Relaxed structures: Fm-3m Au(100) on Immm K2PtS2(011)

10 cells of Au(100) on 4 of K2PtS2(011), with [001] along [3-11]; the film is strained by +3.1% and −3.2% in the plane and +0.3% along its normal. The learned potential PET-MAD placed the film on the substrate, for up to three pairs of terminations. DFT then relaxed up to 6 Å on each side of the interface, with the rest of the substrate held and the rest of the film rigid, and the same atoms of each slab alone.

The interface (Au60K32Pt16S32), relaxed in r2SCAN+rVV10:
140
Lattice="-5.4152 5.8401 0 -9.0253 -5.8401 0 0 0 46.08" pbc="T T F"
K -9.026 -4.552 6.589
K -10.831 1.288 6.589
K -7.221 1.288 6.589
K -3.611 1.288 6.589
S -10.834 -1.982 6.955
S -7.224 -1.982 6.955
S -3.614 -1.982 6.955
S -5.419 3.858 6.955
Pt -12.641 -1.1 8.199
Pt -9.031 -1.1 8.199
Pt -5.42 -1.1 8.199
Pt -1.81 -1.1 8.199
S -10.834 -0.167 9.424
S -7.224 -0.167 9.424
S -3.614 -0.167 9.424
S -5.419 5.673 9.424
K -10.831 -3.364 9.957
K -7.221 -3.364 9.957
K -9.026 2.476 9.957
K -5.416 2.476 9.957
K -12.635 -0.407 12.076
K -9.025 -0.407 12.076
K -5.415 -0.407 12.076
K -1.805 -0.407 12.076
S -9.025 -3.615 12.582
S -10.83 2.225 12.582
S -7.22 2.225 12.582
S -3.61 2.225 12.582
Pt -10.83 -2.688 13.806
Pt -7.22 -2.688 13.806
Pt -9.025 3.152 13.806
Pt -5.415 3.152 13.806
S -12.635 -1.76 15.03
S -9.025 -1.76 15.03
S -5.415 -1.76 15.03
S -7.22 4.08 15.03
K -9.025 -4.969 15.536
K -10.83 0.871 15.536
K -7.22 0.871 15.536
K -3.61 0.871 15.536
K -10.83 -1.983 17.7
K -7.22 -1.983 17.7
K -3.61 -1.983 17.7
K -5.415 3.857 17.7
S -12.635 0.649 18.206
S -9.025 0.649 18.206
S -5.415 0.649 18.206
S -1.805 0.648 18.206
Pt -9.025 -4.264 19.429
Pt -10.83 1.576 19.429
Pt -7.22 1.576 19.429
Pt -3.61 1.576 19.429
S -10.83 -3.336 20.653
S -7.22 -3.336 20.653
S -9.025 2.504 20.653
S -5.415 2.504 20.653
K -12.635 -0.705 21.159
K -9.025 -0.705 21.159
K -5.415 -0.705 21.159
K -1.805 -0.705 21.159
K -9.022 -3.609 23.292
K -10.829 2.238 23.294
K -3.61 2.245 23.302
K -7.224 2.252 23.305
S -10.829 -0.928 23.767
S -7.212 -0.897 23.796
S -3.614 -0.897 23.8
S -5.416 4.91 23.773
Pt -12.634 -0.078 25.061
Pt -9.029 -0.053 25.064
Pt -1.797 -0.061 25.076
Pt -5.415 -0.038 25.098
S -8.995 -5.066 26.343
S -10.86 0.786 26.329
S -7.261 0.812 26.342
S -3.567 0.803 26.355
K -10.745 -2.486 26.513
K -7.203 -2.458 26.549
K -5.421 3.337 26.516
K -9.092 3.377 26.543
Au -8.782 -5.068 28.94
Au -11.153 0.782 28.927
Au -8.268 0.783 29.088
Au -2.673 0.754 29.082
Au -8.617 -2.08 29.308
Au -5.613 -2.081 29.319
Au -5.475 0.77 29.269
Au -11.509 -2.144 29.4
Au -8.13 3.704 29.411
Au -5.306 3.671 29.474
Au -7.16 -3.656 31.116
Au -10.031 -3.661 31.214
Au -12.839 -0.551 31.232
Au -9.96 -0.604 31.247
Au -9.714 2.168 31.228
Au -7.062 -0.678 31.307
Au -1.273 -0.582 31.289
Au -3.9 2.164 31.348
Au -4.146 -0.675 31.357
Au -6.835 2.173 31.369
Au -8.73 -5.04 33.336
Au -8.569 -2.17 33.252
Au -5.691 -2.189 33.286
Au -11.433 -2.123 33.261
Au -11.291 0.786 33.319
Au -8.412 0.754 33.349
Au -8.198 3.683 33.327
Au -5.291 3.725 33.293
Au -5.496 0.758 33.377
Au -2.58 0.784 33.377
Au -10.099 -3.61 35.399
Au -7.211 -3.61 35.399
Au -12.807 -0.69 35.399
Au -9.919 -0.69 35.399
Au -7.031 -0.69 35.399
Au -4.143 -0.69 35.399
Au -1.255 -0.69 35.399
Au -9.738 2.23 35.399
Au -6.85 2.23 35.399
Au -3.962 2.23 35.399
Au -8.751 -5.079 37.474
Au -11.459 -2.159 37.474
Au -8.571 -2.159 37.474
Au -5.683 -2.159 37.474
Au -11.278 0.761 37.474
Au -8.39 0.761 37.474
Au -5.502 0.761 37.474
Au -2.614 0.761 37.474
Au -8.21 3.681 37.474
Au -5.322 3.681 37.474
Au -10.102 -3.618 39.521
Au -7.214 -3.618 39.521
Au -12.81 -0.698 39.521
Au -9.922 -0.698 39.521
Au -7.033 -0.698 39.521
Au -4.145 -0.698 39.521
Au -1.257 -0.698 39.521
Au -9.741 2.222 39.521
Au -6.853 2.222 39.521
Au -3.965 2.222 39.521

The strained slab of Fm-3m Au(100) alone (Au60), relaxed in r2SCAN+rVV10:
60
Lattice="-5.4152 5.8401 0 -9.0253 -5.8401 0 0 0 24" pbc="T T F"
Au -8.738 -5.07 6.88
Au -5.668 -2.15 6.879
Au -11.446 -2.148 6.88
Au -8.557 -2.15 6.88
Au -11.266 0.77 6.88
Au -8.377 0.77 6.879
Au -5.488 0.772 6.88
Au -2.6 0.771 6.88
Au -8.195 3.688 6.879
Au -5.309 3.691 6.879
Au -10.095 -3.611 8.913
Au -7.207 -3.611 8.913
Au -12.803 -0.691 8.914
Au -9.915 -0.691 8.913
Au -7.026 -0.691 8.911
Au -4.138 -0.691 8.911
Au -1.25 -0.691 8.913
Au -9.734 2.228 8.913
Au -6.846 2.228 8.914
Au -3.958 2.229 8.913
Au -8.745 -5.071 10.949
Au -11.451 -2.151 10.948
Au -8.563 -2.15 10.948
Au -5.675 -2.151 10.948
Au -11.271 0.769 10.949
Au -8.383 0.769 10.948
Au -5.495 0.768 10.948
Au -2.608 0.769 10.948
Au -8.203 3.69 10.948
Au -5.315 3.689 10.949
Au -10.1 -3.611 13.034
Au -7.212 -3.611 13.034
Au -12.808 -0.691 13.034
Au -9.92 -0.691 13.034
Au -7.032 -0.691 13.034
Au -4.144 -0.691 13.034
Au -1.256 -0.691 13.034
Au -9.739 2.229 13.034
Au -6.851 2.229 13.034
Au -3.963 2.229 13.034
Au -8.752 -5.08 15.109
Au -11.46 -2.16 15.109
Au -8.572 -2.16 15.109
Au -5.684 -2.16 15.109
Au -11.279 0.76 15.109
Au -8.391 0.76 15.109
Au -5.503 0.76 15.109
Au -2.615 0.76 15.109
Au -8.211 3.68 15.109
Au -5.323 3.68 15.109
Au -10.103 -3.619 17.156
Au -7.215 -3.619 17.156
Au -12.811 -0.699 17.156
Au -9.923 -0.699 17.156
Au -7.034 -0.698 17.156
Au -4.146 -0.699 17.156
Au -1.258 -0.699 17.156
Au -9.742 2.222 17.156
Au -6.854 2.222 17.156
Au -3.966 2.222 17.156
